Relaxed surfaces of ScZrNi4B4C2 (P4/mmm)

Miller indices refer to the conventional cell with roughly a = 3.4 Å, c = 10.6 Å. A slab's termination, or an adsorbate's site, needn't be the most stable one. Unless it was free, the lattice is the bulk crystal's, which may come from another functional.

A (112) slab (20 B, 10 C, 20 Ni, 5 Sc and 5 Zr atoms), relaxed in r2SCAN:
60
Lattice="4.7667 0 0 0 11.628 0 0 0 24.9155" pbc="T T F"
B 0 3.49 7.658
B 0 9.317 7.673
C 0 4.9 8.009
Ni 1.202 2.044 8.131
Ni 3.564 2.044 8.131
Ni 1.206 7.855 8.111
Ni 3.561 7.855 8.111
C 0 10.707 8.063
Sc 2.383 10.579 8.242
Zr 2.383 4.777 8.313
B 0 0.472 8.586
B 0 6.282 8.577
B 2.383 2.484 9.64
B 2.383 8.347 9.621
Ni 1.19 6.736 10.24
Ni 3.577 6.736 10.24
Ni 1.19 0.923 10.26
Ni 3.577 0.923 10.26
C 2.383 3.833 10.325
Sc 0 9.585 10.315
C 2.383 9.656 10.334
Zr 0 3.87 10.4
B 2.383 5.232 10.9
B 2.383 11.025 10.907
B 0 1.515 11.811
B 0 7.358 11.799
C 0 2.883 12.458
Zr 2.383 2.883 12.458
Ni 1.188 5.79 12.451
Ni 3.579 5.79 12.451
C 0 8.697 12.458
Sc 2.383 8.697 12.458
Ni 1.188 11.603 12.465
Ni 3.579 11.603 12.465
B 0 4.251 13.104
B 0 10.036 13.117
B 2.383 0.534 14.016
B 2.383 6.368 14.008
Zr 0 1.896 14.515
C 2.383 1.933 14.59
C 2.383 7.738 14.582
Sc 0 7.808 14.6
Ni 1.19 4.843 14.655
Ni 3.577 4.843 14.655
Ni 1.19 10.658 14.676
Ni 3.577 10.658 14.676
B 2.383 3.281 15.276
B 2.383 9.047 15.295
B 0 5.294 16.33
B 0 11.112 16.338
Zr 2.383 0.988 16.603
Sc 2.383 6.815 16.674
Ni 1.202 3.722 16.784
Ni 3.564 3.722 16.784
Ni 1.206 9.539 16.804
Ni 3.561 9.539 16.804
C 0 0.866 16.906
C 0 6.687 16.852
B 0 8.077 17.242
B 0 2.276 17.258

A (001) slab (4 B, 2 C, 4 Ni, 1 Sc and 1 Zr atoms), relaxed in r2SCAN with the first 6 atoms held:
12
Lattice="3.3706 0 0 0 3.3706 0 0 0 24.1182" pbc="T T F"
B 1.685 1.685 9.836
Sc 0 0 11.315
C 1.685 1.685 11.315
B 1.685 1.685 12.794
Ni 1.685 0 13.972
Ni 0 1.685 13.972
B 0 0 7.756
Ni 1.685 0 8.65
Ni 0 1.685 8.65
B 0 0 15.175
Zr 1.685 1.685 16.412
C 0 0 16.719

A (111) slab (20 B, 10 C, 20 Ni, 5 Sc and 5 Zr atoms), relaxed in r2SCAN with the first 21 atoms held:
60
Lattice="4.7667 0 0 2.3834 10.8706 0 0 0 26.371" pbc="T T F"
C 2.383 3.606 11.312
Zr 4.767 3.606 11.312
B 2.383 5.058 11.639
Ni 1.192 0.763 11.895
Ni 3.575 0.763 11.895
B 4.767 7.338 12.151
Sc 2.383 8.78 12.475
C 4.767 8.78 12.475
B 4.767 10.223 12.799
Ni 3.575 5.927 13.055
Ni 5.958 5.927 13.055
B 4.767 1.632 13.311
Zr 2.383 3.084 13.638
C 4.767 3.084 13.638
B 4.767 4.535 13.964
Ni 1.192 0.241 14.22
Ni 3.575 0.241 14.22
B 2.383 6.815 14.476
C 2.383 8.258 14.8
Sc 4.767 8.258 14.8
B 2.383 9.701 15.125
B 4.767 8.442 7.632
C 4.767 9.897 7.703
Sc 2.383 9.811 8.035
B 2.383 0.316 8.353
Ni 3.566 7.133 8.407
Ni 5.968 7.133 8.407
C 4.767 4.203 8.781
B 4.767 2.759 8.86
B 4.767 5.653 9.142
Zr 2.383 4.15 9.17
Ni 1.189 1.334 9.499
Ni 3.578 1.334 9.499
B 2.383 7.886 9.808
C 2.383 9.323 10.227
Sc 4.767 9.263 10.224
B 2.383 10.799 10.442
Ni 3.581 6.413 10.701
Ni 5.952 6.413 10.701
B 2.383 2.142 10.956
Ni 1.192 5.426 15.395
Ni 3.574 5.426 15.395
B 2.383 1.103 15.628
Zr 4.767 2.323 15.846
C 2.383 2.589 15.928
B 2.383 4.034 16.338
Ni 3.583 10.585 16.547
Ni 5.951 10.585 16.547
B 4.767 6.206 16.91
Sc 2.383 7.892 17.09
C 4.767 7.662 17.17
B 4.767 9.102 17.448
Ni 1.211 4.789 17.715
Ni 3.556 4.789 17.715
B 4.767 0.553 18.041
Zr 2.383 1.99 18.07
C 4.767 2.01 18.36
B 4.767 3.462 18.43
Ni 3.577 10.006 18.805
Ni 5.956 10.006 18.805

A (110) slab (20 B, 10 C, 20 Ni, 5 Sc and 5 Zr atoms), relaxed in r2SCAN with the first 20 atoms held:
60
Lattice="4.7667 0 0 0 10.6061 0 0 0 26.9169" pbc="T T F"
Sc 0 0 12.267
C 2.383 0 12.267
B 2.383 1.479 12.267
B 0 3.815 12.267
C 0 5.303 12.267
Zr 2.383 5.303 12.267
B 0 6.791 12.267
B 2.383 9.127 12.267
Ni 1.192 2.657 13.458
Ni 3.575 2.657 13.458
Ni 1.192 7.949 13.458
Ni 3.575 7.949 13.458
C 0 0 14.65
Sc 2.383 0 14.65
B 0 1.479 14.65
B 2.383 3.815 14.65
Zr 0 5.303 14.65
C 2.383 5.303 14.65
B 2.383 6.791 14.65
B 0 9.127 14.65
C 2.383 0 7.43
Sc 0 0 7.716
B 2.383 1.435 7.66
B 2.383 9.171 7.66
Ni 1.178 2.56 8.676
Ni 3.589 2.56 8.676
Ni 1.178 8.046 8.676
Ni 3.589 8.046 8.676
B 2.383 3.813 9.755
C 2.383 5.303 9.774
B 2.383 6.793 9.755
B 0 1.488 9.856
B 0 9.118 9.856
C 0 0 9.979
Sc 2.383 0 9.984
Zr 0 5.303 10.016
Ni 1.196 2.694 11.067
Ni 3.571 2.694 11.067
Ni 1.196 7.913 11.067
Ni 3.571 7.913 11.067
Ni 1.196 2.627 15.845
Ni 3.571 2.627 15.845
Ni 1.196 7.979 15.845
Ni 3.571 7.979 15.845
Zr 2.383 5.303 16.921
Sc 0 0 16.956
B 0 3.786 17.038
C 0 5.303 16.966
B 0 6.82 17.038
C 2.383 0 17.112
B 2.383 1.483 17.159
B 2.383 9.123 17.159
Ni 1.188 2.768 18.242
Ni 3.578 2.768 18.242
Ni 1.188 7.838 18.242
Ni 3.578 7.838 18.242
Zr 0 5.303 19.179
B 2.383 3.866 19.302
B 2.383 6.74 19.302
C 2.383 5.303 19.587
